Relaxed structures from a DFT study of Fe on Si's site in Si2N2O (Cmc21)

They can include metastable forms, forms that only their symmetry keeps from distorting, and reference structures, such as a clean host or a free molecule. Many lattices were held, and may come from another functional. Learned potentials proposed many of the starting structures, and made any amorphous part.

A supercell with the defect (1 Fe, 64 N, 32 O and 63 Si atoms, charge +1, net moment 3 μB), relaxed in HSE06:
160
Lattice="4.4423 8.2515 -9.7118 -4.4423 -8.2515 -9.7118 -13.327 -2.7505 0" pbc="T T T"
N -1.942 -0.688 -18.665
Si -11.752 -3.58 -17.001
Si -10.453 -0.826 -17.001
Si -7.304 -0.828 -16.988
Si -1.569 -0.834 -16.993
O -13.322 -3.898 -16.75
O -8.875 -1.147 -16.778
N -11.371 -2.07 -16.245
N -6.384 -2.065 -16.239
N -2.493 -2.076 -16.241
N -6.932 0.683 -16.235
N -1.943 0.674 -16.235
Si -10.457 -4.678 -14.579
Si -7.316 -4.67 -14.562
Si -11.751 -1.916 -14.579
Si -6.015 -1.922 -14.563
Si -2.872 -1.926 -14.571
Si -10.454 0.831 -14.57
Si -7.312 0.829 -14.556
Si -1.572 0.826 -14.564
O -8.891 -4.355 -14.314
O -4.443 -1.604 -14.326
O 0.004 1.14 -14.321
O -8.882 1.152 -14.323
N -10.826 -6.195 -13.829
N -11.386 -3.436 -13.82
N -6.399 -3.426 -13.806
N -2.499 -3.432 -13.813
N -10.826 -0.682 -13.818
N -6.937 -0.679 -13.81
N -1.955 -0.68 -13.811
N -6.385 2.072 -13.813
N -2.492 2.073 -13.812
Si -10.46 -6.381 -12.172
Si -11.81 -3.551 -12.17
Si -10.446 -0.826 -12.15
Si -7.308 -6.322 -12.126
Si -6.018 -3.573 -12.136
Si -2.878 -3.581 -12.143
Si -7.307 -0.83 -12.136
Si -1.606 -0.825 -12.138
Si -6.017 1.922 -12.137
Si -2.874 1.928 -12.141
Si -1.568 4.667 -12.142
Si 1.576 4.671 -12.141
O -8.893 -6.626 -11.878
O -13.355 -3.894 -11.886
O -4.449 -3.909 -11.902
O -8.881 -1.162 -11.899
O -4.445 1.607 -11.901
O 0.003 4.352 -11.896
N -15.282 -7.573 -11.386
N -11.398 -7.587 -11.403
N -10.894 -4.846 -11.431
N -6.947 -4.81 -11.365
N -11.378 -2.076 -11.396
N -6.379 -2.066 -11.379
N -2.504 -2.076 -11.381
N -10.831 0.673 -11.386
N -6.94 0.679 -11.385
N -1.963 0.681 -11.38
N -6.394 3.43 -11.386
N -2.493 3.432 -11.383
N 1.951 6.177 -11.384
Si -11.81 -7.458 -9.752
Si -16.19 -10.18 -9.715
Si -14.93 -7.42 -9.714
Si -6.001 -7.439 -9.712
Fe -10.389 -4.66 -9.725
Si -7.22 -4.663 -9.675
Si -11.77 -1.893 -9.738
Si -5.983 -1.905 -9.712
Si -2.864 -1.913 -9.708
Si -10.453 0.826 -9.715
Si -7.31 0.823 -9.712
Si -1.586 0.832 -9.711
Si -6.016 3.575 -9.715
Si -2.873 3.582 -9.713
Si -1.558 6.324 -9.721
Si 1.581 6.322 -9.712
O -13.346 -7.082 -9.475
O -4.433 -7.111 -9.475
O -4.423 -1.539 -9.475
O -8.883 1.141 -9.468
O -0.006 1.16 -9.485
O -4.444 3.9 -9.475
O 0.006 6.652 -9.472
O -8.76 -4.262 -9.26
N -15.273 -8.931 -8.96
N -11.359 -8.91 -8.958
N -10.816 -6.232 -8.974
N -6.903 -6.187 -8.95
N -11.439 -3.426 -8.951
N -6.277 -3.429 -8.956
N -2.512 -3.426 -8.951
N -10.827 -0.691 -8.962
N -6.938 -0.688 -8.96
N -1.929 -0.679 -8.953
N -6.388 2.067 -8.96
N -2.494 2.078 -8.951
N -6.932 4.819 -8.958
N -1.958 4.833 -8.954
N 1.946 4.812 -8.959
Si -7.285 -6.328 -7.283
Si -5.981 -3.575 -7.269
Si -2.86 -3.575 -7.272
Si -10.454 -0.831 -7.285
Si -7.31 -0.835 -7.29
Si -1.579 -0.821 -7.276
Si -6.014 1.919 -7.29
Si -2.872 1.928 -7.279
Si -1.575 4.674 -7.282
Si 1.571 4.669 -7.286
Si -10.436 -6.334 -7.244
Si -11.767 -3.586 -7.249
O -8.869 -6.656 -7.075
O -13.331 -3.91 -7.028
O -4.421 -3.906 -6.987
O -8.884 -1.155 -7.045
O -4.443 1.601 -7.04
O -0.003 4.351 -7.049
N -15.254 -7.569 -6.532
N -10.826 -4.825 -6.53
N -6.922 -4.819 -6.531
N -11.379 -2.075 -6.529
N -6.383 -2.07 -6.529
N -2.493 -2.065 -6.524
N -10.837 0.673 -6.531
N -6.941 0.676 -6.538
N -1.947 0.687 -6.523
N -6.389 3.427 -6.533
N -2.501 3.436 -6.522
Si -7.303 -4.672 -4.859
Si -11.759 -1.919 -4.852
Si -6.01 -1.925 -4.859
Si -2.87 -1.921 -4.852
Si -10.464 0.828 -4.859
Si -7.324 0.818 -4.874
Si -10.451 -4.67 -4.845
Si -1.577 0.833 -4.849
O -8.879 -4.351 -4.628
O -4.442 -1.597 -4.608
O -8.889 1.15 -4.618
O -0.003 1.152 -4.615
N -11.382 -3.431 -4.104
N -6.387 -3.429 -4.1
N -2.493 -3.431 -4.101
N -10.833 -0.68 -4.102
N -6.944 -0.685 -4.111
N -1.951 -0.676 -4.098
N -2.499 2.076 -4.087
Si -11.758 -3.58 -2.429
Si -7.325 -0.854 -2.449
Si -10.467 -0.83 -2.43
Si -1.575 -0.829 -2.429
O -13.33 -3.895 -2.188
O -8.893 -1.153 -2.183
N -11.38 -2.074 -1.675
N -6.389 -2.071 -1.676
N -1.955 0.678 -1.667

A supercell with the defect (1 Fe, 64 N, 32 O and 63 Si atoms, charge +1, net moment 1 μB), relaxed in HSE06:
160
Lattice="4.4423 8.2515 -9.7118 -4.4423 -8.2515 -9.7118 -13.327 -2.7505 0" pbc="T T T"
N -1.947 -0.686 -18.668
Si -11.752 -3.581 -16.994
Si -10.458 -0.828 -16.997
Si -7.309 -0.825 -16.997
Si -1.571 -0.832 -16.996
O -13.325 -3.896 -16.751
O -8.88 -1.14 -16.769
N -11.37 -2.075 -16.237
N -6.385 -2.062 -16.245
N -2.494 -2.073 -16.241
N -6.937 0.689 -16.244
N -1.946 0.678 -16.24
Si -10.452 -4.676 -14.566
Si -7.309 -4.671 -14.569
Si -11.748 -1.92 -14.57
Si -6.012 -1.917 -14.573
Si -2.868 -1.923 -14.57
Si -10.459 0.832 -14.571
Si -7.314 0.831 -14.564
Si -1.569 0.825 -14.567
O -8.883 -4.359 -14.313
O -4.44 -1.598 -14.329
O 0.006 1.138 -14.323
O -8.885 1.153 -14.33
N -10.834 -6.182 -13.798
N -11.369 -3.431 -13.801
N -6.39 -3.425 -13.818
N -2.495 -3.43 -13.814
N -10.828 -0.678 -13.814
N -6.936 -0.676 -13.816
N -1.943 -0.683 -13.812
N -6.388 2.072 -13.814
N -2.49 2.07 -13.815
Si -6.006 -3.568 -12.152
Si -10.442 -6.377 -12.144
Si -7.293 -6.332 -12.144
Si -11.777 -3.551 -12.145
Si -2.868 -3.579 -12.144
Si -10.445 -0.819 -12.148
Si -7.308 -0.827 -12.142
Si -1.583 -0.829 -12.14
Si -6.015 1.921 -12.138
Si -2.871 1.924 -12.144
Si -1.571 4.668 -12.141
Si 1.572 4.671 -12.141
O -8.874 -6.631 -11.879
O -13.329 -3.901 -11.883
O -4.44 -3.895 -11.903
O -8.88 -1.155 -11.901
O -4.443 1.601 -11.905
O 0 4.349 -11.897
N -15.283 -7.575 -11.385
N -11.387 -7.585 -11.392
N -10.864 -4.848 -11.362
N -6.916 -4.823 -11.392
N -11.369 -2.069 -11.384
N -6.387 -2.069 -11.385
N -2.49 -2.075 -11.383
N -10.833 0.676 -11.383
N -6.938 0.679 -11.384
N -1.953 0.678 -11.386
N -6.391 3.428 -11.385
N -2.495 3.429 -11.385
N 1.948 6.177 -11.385
Si -16.196 -10.18 -9.712
Si -14.928 -7.425 -9.713
Si -11.803 -7.445 -9.741
Si -6.008 -7.439 -9.717
Si -7.227 -4.676 -9.722
Fe -10.427 -4.639 -9.684
Si -11.781 -1.885 -9.734
Si -6.004 -1.909 -9.716
Si -2.869 -1.921 -9.713
Si -10.455 0.827 -9.713
Si -7.31 0.827 -9.711
Si -1.595 0.83 -9.713
Si -6.017 3.577 -9.712
Si -2.875 3.583 -9.715
Si -1.567 6.328 -9.718
Si 1.575 6.323 -9.714
O -13.349 -7.09 -9.476
O -4.442 -7.106 -9.471
O -8.815 -4.24 -9.472
O -4.436 -1.579 -9.478
O -8.885 1.139 -9.467
O -0.016 1.16 -9.479
O -4.446 3.902 -9.474
O 0.002 6.651 -9.474
N -15.28 -8.933 -8.956
N -11.366 -8.911 -8.96
N -10.861 -6.175 -8.974
N -6.928 -6.184 -8.964
N -11.459 -3.437 -8.957
N -6.348 -3.427 -8.956
N -2.51 -3.43 -8.954
N -10.833 -0.692 -8.957
N -6.937 -0.682 -8.955
N -1.943 -0.681 -8.956
N -6.391 2.069 -8.954
N -2.503 2.075 -8.956
N -6.937 4.818 -8.954
N -1.956 4.83 -8.957
N 1.946 4.814 -8.957
Si -10.447 -6.328 -7.261
Si -7.294 -6.328 -7.288
Si -6.005 -3.575 -7.274
Si -2.872 -3.58 -7.279
Si -10.458 -0.827 -7.281
Si -7.312 -0.828 -7.283
Si -1.59 -0.827 -7.282
Si -6.016 1.922 -7.283
Si -2.874 1.927 -7.283
Si -1.575 4.676 -7.286
Si 1.57 4.672 -7.285
Si -11.777 -3.587 -7.24
O -8.878 -6.648 -7.089
O -13.34 -3.917 -7.035
O -4.44 -3.907 -7.022
O -8.887 -1.152 -7.046
O -4.444 1.603 -7.036
O -0.003 4.354 -7.047
N -15.271 -7.571 -6.53
N -10.824 -4.819 -6.529
N -6.939 -4.82 -6.534
N -11.382 -2.074 -6.53
N -6.39 -2.07 -6.528
N -2.504 -2.07 -6.528
N -10.837 0.676 -6.529
N -6.938 0.68 -6.525
N -1.948 0.683 -6.531
N -6.393 3.427 -6.52
N -2.499 3.436 -6.529
Si -7.306 -4.674 -4.857
Si -6.013 -1.923 -4.857
Si -2.874 -1.923 -4.854
Si -10.46 0.829 -4.857
Si -7.319 0.826 -4.857
Si -1.574 0.826 -4.859
Si -10.451 -4.671 -4.843
Si -11.756 -1.92 -4.85
O -8.88 -4.353 -4.622
O -4.444 -1.597 -4.61
O -0.001 1.147 -4.619
O -8.887 1.152 -4.613
N -11.38 -3.431 -4.102
N -6.388 -3.431 -4.101
N -2.497 -3.431 -4.101
N -10.831 -0.681 -4.101
N -6.94 -0.682 -4.103
N -1.948 -0.681 -4.103
N -2.494 2.07 -4.102
Si -11.756 -3.583 -2.427
Si -10.466 -0.831 -2.427
Si -7.322 -0.849 -2.44
Si -1.572 -0.836 -2.434
O -13.327 -3.906 -2.192
O -8.891 -1.15 -2.182
N -11.383 -2.075 -1.673
N -6.391 -2.073 -1.675
N -1.945 0.673 -1.675
